Relaxed structures from a DFT study of WOCl4 adsorbed on Si-terminated tetragonal WSi2(112)

They can include metastable forms and reference structures, such as a clean host or a free molecule. Learned potentials proposed many of the starting structures, and made any amorphous part.

A slab (Cl4OSi60W25, net moment 0.9 μB), relaxed in rev-vdW-DF2 with the first 48 atoms held:
90
Lattice="12.8777 0 0 -3.2607 9.6582 0 0 0 25" pbc="T T F"
Si 3.079 3.092 6
Si 9.518 3.092 6
Si -0.154 6.311 6
Si 6.285 6.311 6
Si 3.051 9.531 6
Si 9.49 9.531 6
Si 5.51 2.3 6.67
Si 11.949 2.3 6.67
Si 2.276 5.519 6.67
Si 8.715 5.519 6.67
Si -0.957 8.739 6.67
Si 5.482 8.739 6.67
W 1.479 1.485 7.322
W 7.918 1.485 7.322
W 4.685 4.705 7.322
W 11.124 4.705 7.322
W 1.451 7.924 7.322
W 7.89 7.924 7.322
Si 3.887 0.671 7.973
Si 10.326 0.671 7.973
Si 0.654 3.89 7.973
Si 7.093 3.89 7.973
Si 3.86 7.109 7.973
Si 10.299 7.109 7.973
Si 3.085 3.098 8.643
Si 9.524 3.098 8.643
Si -0.148 6.317 8.643
Si 6.29 6.317 8.643
Si 3.057 9.537 8.643
Si 9.496 9.537 8.643
W 5.493 2.283 9.294
W 11.932 2.283 9.294
W 2.26 5.503 9.294
W 8.699 5.503 9.294
W -0.973 8.722 9.294
W 5.465 8.722 9.294
Si 1.462 1.468 9.946
Si 7.901 1.468 9.946
Si 4.668 4.688 9.946
Si 11.107 4.688 9.946
Si 1.435 7.907 9.946
Si 7.874 7.907 9.946
Si 3.893 0.676 10.616
Si 10.332 0.676 10.616
Si 0.66 3.896 10.616
Si 7.099 3.896 10.616
Si 3.866 7.115 10.616
Si 10.304 7.115 10.616
W 3.079 3.086 11.27
W 9.513 3.089 11.268
W -0.159 6.308 11.272
W 6.285 6.309 11.279
W 3.047 9.527 11.274
W 9.491 9.526 11.273
Si 5.499 2.301 11.876
Si 11.94 2.3 11.854
Si 2.27 5.518 11.874
Si 8.708 5.515 11.875
Si -0.963 8.733 11.874
Si 5.473 8.742 11.857
Si 1.473 1.457 12.746
Si 7.892 7.896 12.745
Si 7.908 1.45 12.757
Si 4.669 4.669 12.766
Si 11.114 4.668 12.751
Si 1.434 7.887 12.76
W 3.912 0.699 13.181
W 10.352 0.695 13.176
W 0.678 3.911 13.177
W 7.126 3.921 13.18
W 3.885 7.141 13.178
W 10.328 7.136 13.18
Si 3.079 3.037 13.893
Si 9.524 3.02 13.894
Si -0.151 6.255 13.892
Si 6.292 6.256 13.89
Si 3.058 9.468 13.892
Si 9.489 9.475 13.902
Si -0.731 2.178 14.376
Si 5.761 2.172 14.37
Si 2.471 5.427 14.357
Si 8.965 5.383 14.37
Si 5.737 8.602 14.383
Si -0.772 8.654 14.371
Cl 8.658 2.123 16.749
Cl 11.962 2.22 16.746
Cl 8.634 8.587 16.683
Cl 5.359 8.489 16.774
W 10.287 0.527 17.257
O 10.332 0.528 18.938

A slab (Cl4OSi60W25), relaxed in rev-vdW-DF2 with the first 48 atoms held:
90
Lattice="12.8777 0 0 -3.2607 9.6582 0 0 0 25" pbc="T T F"
Si 3.079 3.092 6
Si 9.518 3.092 6
Si -0.154 6.311 6
Si 6.285 6.311 6
Si 3.051 9.531 6
Si 9.49 9.531 6
Si 5.51 2.3 6.67
Si 11.949 2.3 6.67
Si 2.276 5.519 6.67
Si 8.715 5.519 6.67
Si -0.957 8.739 6.67
Si 5.482 8.739 6.67
W 1.479 1.485 7.322
W 7.918 1.485 7.322
W 4.685 4.705 7.322
W 11.124 4.705 7.322
W 1.451 7.924 7.322
W 7.89 7.924 7.322
Si 3.887 0.671 7.973
Si 10.326 0.671 7.973
Si 0.654 3.89 7.973
Si 7.093 3.89 7.973
Si 3.86 7.109 7.973
Si 10.299 7.109 7.973
Si 3.085 3.098 8.643
Si 9.524 3.098 8.643
Si -0.148 6.317 8.643
Si 6.29 6.317 8.643
Si 3.057 9.537 8.643
Si 9.496 9.537 8.643
W 5.493 2.283 9.294
W 11.932 2.283 9.294
W 2.26 5.503 9.294
W 8.699 5.503 9.294
W -0.973 8.722 9.294
W 5.465 8.722 9.294
Si 1.462 1.468 9.946
Si 7.901 1.468 9.946
Si 4.668 4.688 9.946
Si 11.107 4.688 9.946
Si 1.435 7.907 9.946
Si 7.874 7.907 9.946
Si 3.893 0.676 10.616
Si 10.332 0.676 10.616
Si 0.66 3.896 10.616
Si 7.099 3.896 10.616
Si 3.866 7.115 10.616
Si 10.304 7.115 10.616
W 3.076 3.086 11.264
W 9.514 3.096 11.263
W -0.159 6.31 11.263
W 6.281 6.31 11.256
W 3.052 9.524 11.268
W 9.49 9.528 11.265
Si 5.501 2.301 11.871
Si 11.941 2.282 11.86
Si 2.275 5.527 11.873
Si 8.705 5.526 11.87
Si -0.956 8.714 11.87
Si 5.479 8.745 11.887
Si 1.448 1.483 12.721
Si 7.877 7.904 12.724
Si 7.907 1.44 12.779
Si 4.659 4.674 12.784
Si 11.112 4.678 12.759
Si 1.418 7.898 12.814
W 3.91 0.703 13.179
W 10.363 0.725 13.179
W 0.676 3.909 13.175
W 7.123 3.925 13.177
W 3.899 7.143 13.185
W 10.322 7.127 13.18
Si 3.067 3.06 13.881
Si 9.516 3.052 13.864
Si -0.18 6.3 13.888
Si 6.288 6.258 13.868
Si 3.064 9.478 13.886
Si 9.329 9.412 14.164
Si -1.131 9.009 14.321
Si 5.726 2.194 14.361
Si 12.013 2.316 14.416
Si 8.898 5.43 14.367
Si 2.364 5.512 14.357
Si 5.749 8.588 14.439
O 8.735 8.956 15.749
W 7.086 9.393 16.428
Cl 11.686 2.168 16.556
Cl 8.469 1.124 16.673
Cl 6.483 7.197 17.027
Cl 7.494 9.614 18.701

A slab (Cl4OSi60W25, net moment 1 μB), relaxed in rev-vdW-DF2 with the first 48 atoms held:
90
Lattice="12.8777 0 0 -3.2607 9.6582 0 0 0 25" pbc="T T F"
Si 3.079 3.092 6
Si 9.518 3.092 6
Si -0.154 6.311 6
Si 6.285 6.311 6
Si 3.051 9.531 6
Si 9.49 9.531 6
Si 5.51 2.3 6.67
Si 11.949 2.3 6.67
Si 2.276 5.519 6.67
Si 8.715 5.519 6.67
Si -0.957 8.739 6.67
Si 5.482 8.739 6.67
W 1.479 1.485 7.322
W 7.918 1.485 7.322
W 4.685 4.705 7.322
W 11.124 4.705 7.322
W 1.451 7.924 7.322
W 7.89 7.924 7.322
Si 3.887 0.671 7.973
Si 10.326 0.671 7.973
Si 0.654 3.89 7.973
Si 7.093 3.89 7.973
Si 3.86 7.109 7.973
Si 10.299 7.109 7.973
Si 3.085 3.098 8.643
Si 9.524 3.098 8.643
Si -0.148 6.317 8.643
Si 6.29 6.317 8.643
Si 3.057 9.537 8.643
Si 9.496 9.537 8.643
W 5.493 2.283 9.294
W 11.932 2.283 9.294
W 2.26 5.503 9.294
W 8.699 5.503 9.294
W -0.973 8.722 9.294
W 5.465 8.722 9.294
Si 1.462 1.468 9.946
Si 7.901 1.468 9.946
Si 4.668 4.688 9.946
Si 11.107 4.688 9.946
Si 1.435 7.907 9.946
Si 7.874 7.907 9.946
Si 3.893 0.676 10.616
Si 10.332 0.676 10.616
Si 0.66 3.896 10.616
Si 7.099 3.896 10.616
Si 3.866 7.115 10.616
Si 10.304 7.115 10.616
W 3.077 3.083 11.27
W 9.521 3.094 11.295
W -0.156 6.307 11.264
W 6.28 6.31 11.276
W 3.048 9.527 11.276
W 9.489 9.527 11.28
Si 5.495 2.297 11.874
Si 11.944 2.297 11.852
Si 2.273 5.517 11.872
Si 8.706 5.521 11.854
Si -0.961 8.735 11.873
Si 5.468 8.737 11.873
Si 11.129 4.689 12.731
Si 1.436 7.886 12.748
Si 1.476 1.455 12.751
Si 7.906 1.452 12.759
Si 4.664 4.666 12.768
Si 7.875 7.893 12.753
W 3.912 0.695 13.188
W 10.352 0.698 13.172
W 0.679 3.911 13.171
W 7.119 3.922 13.17
W 3.886 7.137 13.186
W 10.323 7.129 13.18
Si 3.08 3.044 13.891
Si 9.514 3.036 13.922
Si -0.157 6.245 13.888
Si 6.286 6.255 13.892
Si 3.054 9.476 13.895
Si 9.486 9.473 13.893
Si -0.729 2.186 14.377
Si 5.751 2.195 14.362
Si 2.434 5.44 14.365
Si 8.895 5.42 14.387
Si -0.762 8.626 14.359
Si 5.71 8.641 14.361
Cl -1.042 5.276 16.72
Cl 11.9 2.004 16.782
Cl 8.631 2.084 16.844
Cl 8.572 5.345 16.775
W 10.25 3.688 17.355
O 10.295 3.735 19.039

A slab (Cl4OSi60W25, net moment 0.9 μB), relaxed in rev-vdW-DF2 with the first 48 atoms held:
90
Lattice="12.8777 0 0 -3.2607 9.6582 0 0 0 25" pbc="T T F"
Si 3.079 3.092 6
Si 9.518 3.092 6
Si -0.154 6.311 6
Si 6.285 6.311 6
Si 3.051 9.531 6
Si 9.49 9.531 6
Si 5.51 2.3 6.67
Si 11.949 2.3 6.67
Si 2.276 5.519 6.67
Si 8.715 5.519 6.67
Si -0.957 8.739 6.67
Si 5.482 8.739 6.67
W 1.479 1.485 7.322
W 7.918 1.485 7.322
W 4.685 4.705 7.322
W 11.124 4.705 7.322
W 1.451 7.924 7.322
W 7.89 7.924 7.322
Si 3.887 0.671 7.973
Si 10.326 0.671 7.973
Si 0.654 3.89 7.973
Si 7.093 3.89 7.973
Si 3.86 7.109 7.973
Si 10.299 7.109 7.973
Si 3.085 3.098 8.643
Si 9.524 3.098 8.643
Si -0.148 6.317 8.643
Si 6.29 6.317 8.643
Si 3.057 9.537 8.643
Si 9.496 9.537 8.643
W 5.493 2.283 9.294
W 11.932 2.283 9.294
W 2.26 5.503 9.294
W 8.699 5.503 9.294
W -0.973 8.722 9.294
W 5.465 8.722 9.294
Si 1.462 1.468 9.946
Si 7.901 1.468 9.946
Si 4.668 4.688 9.946
Si 11.107 4.688 9.946
Si 1.435 7.907 9.946
Si 7.874 7.907 9.946
Si 3.893 0.676 10.616
Si 10.332 0.676 10.616
Si 0.66 3.896 10.616
Si 7.099 3.896 10.616
Si 3.866 7.115 10.616
Si 10.304 7.115 10.616
W 3.079 3.086 11.27
W 9.513 3.089 11.268
W -0.159 6.309 11.272
W 6.285 6.309 11.279
W 3.047 9.527 11.274
W 9.492 9.526 11.272
Si 5.5 2.301 11.876
Si 11.939 2.3 11.853
Si 2.27 5.518 11.874
Si 8.708 5.515 11.875
Si -0.963 8.733 11.874
Si 5.472 8.742 11.857
Si 1.473 1.458 12.745
Si 7.893 7.896 12.744
Si 7.907 1.45 12.759
Si 4.669 4.67 12.767
Si 11.113 4.668 12.752
Si 1.433 7.888 12.762
W 3.912 0.7 13.181
W 10.352 0.694 13.176
W 0.678 3.91 13.177
W 7.126 3.922 13.181
W 3.884 7.14 13.178
W 10.328 7.136 13.18
Si 3.079 3.039 13.892
Si 9.525 3.02 13.894
Si -0.152 6.256 13.892
Si 6.292 6.258 13.889
Si 3.058 9.469 13.892
Si 9.49 9.476 13.901
Si -0.733 2.179 14.376
Si 5.756 2.176 14.37
Si 2.465 5.432 14.358
Si 8.964 5.384 14.37
Si 5.733 8.604 14.384
Si -0.78 8.661 14.372
Cl 8.659 2.124 16.747
Cl 11.964 2.218 16.744
Cl 8.633 8.585 16.681
Cl 5.358 8.489 16.773
W 10.286 0.526 17.254
O 10.331 0.526 18.936

A slab (Cl4OSi60W25), relaxed in rev-vdW-DF2 with the first 48 atoms held:
90
Lattice="12.8777 0 0 -3.2607 9.6582 0 0 0 25" pbc="T T F"
Si 3.079 3.092 6
Si 9.518 3.092 6
Si -0.154 6.311 6
Si 6.285 6.311 6
Si 3.051 9.531 6
Si 9.49 9.531 6
Si 5.51 2.3 6.67
Si 11.949 2.3 6.67
Si 2.276 5.519 6.67
Si 8.715 5.519 6.67
Si -0.957 8.739 6.67
Si 5.482 8.739 6.67
W 1.479 1.485 7.322
W 7.918 1.485 7.322
W 4.685 4.705 7.322
W 11.124 4.705 7.322
W 1.451 7.924 7.322
W 7.89 7.924 7.322
Si 3.887 0.671 7.973
Si 10.326 0.671 7.973
Si 0.654 3.89 7.973
Si 7.093 3.89 7.973
Si 3.86 7.109 7.973
Si 10.299 7.109 7.973
Si 3.085 3.098 8.643
Si 9.524 3.098 8.643
Si -0.148 6.317 8.643
Si 6.29 6.317 8.643
Si 3.057 9.537 8.643
Si 9.496 9.537 8.643
W 5.493 2.283 9.294
W 11.932 2.283 9.294
W 2.26 5.503 9.294
W 8.699 5.503 9.294
W -0.973 8.722 9.294
W 5.465 8.722 9.294
Si 1.462 1.468 9.946
Si 7.901 1.468 9.946
Si 4.668 4.688 9.946
Si 11.107 4.688 9.946
Si 1.435 7.907 9.946
Si 7.874 7.907 9.946
Si 3.893 0.676 10.616
Si 10.332 0.676 10.616
Si 0.66 3.896 10.616
Si 7.099 3.896 10.616
Si 3.866 7.115 10.616
Si 10.304 7.115 10.616
W 3.084 3.065 11.329
W 9.514 3.089 11.26
W -0.163 6.325 11.276
W 6.29 6.306 11.271
W 3.051 9.536 11.275
W 9.485 9.528 11.276
Si -0.987 8.75 11.844
Si 5.493 2.314 11.892
Si 11.946 2.296 11.874
Si 2.284 5.507 11.876
Si 8.706 5.526 11.867
Si 5.486 8.729 11.872
Si 7.949 1.462 12.638
Si 11.093 4.667 12.745
Si 1.439 7.892 12.715
Si 1.441 1.469 12.757
Si 4.662 4.66 12.844
Si 7.885 7.895 12.763
W 3.915 0.679 13.226
W 10.351 0.706 13.176
W 0.657 3.925 13.152
W 7.137 3.907 13.175
W 3.882 7.14 13.16
W 10.326 7.139 13.188
Si 9.511 3.035 13.869
Si -0.162 6.238 13.871
Si 6.278 6.24 13.888
Si 3.069 9.441 13.884
Si 9.494 9.535 13.899
Si 2.961 3.19 14.029
Si 8.916 5.429 14.339
Si 5.697 8.626 14.349
Si -0.726 8.582 14.372
Si 6.038 2.076 14.479
Si 11.997 2.39 14.515
Si 2.301 5.627 14.499
W 3.664 1.435 15.645
O 5.353 2.014 16.093
Cl 11.593 2.393 16.58
Cl 2.219 5.818 16.588
Cl -0.532 8.86 16.575
Cl 2.005 2.273 17.023
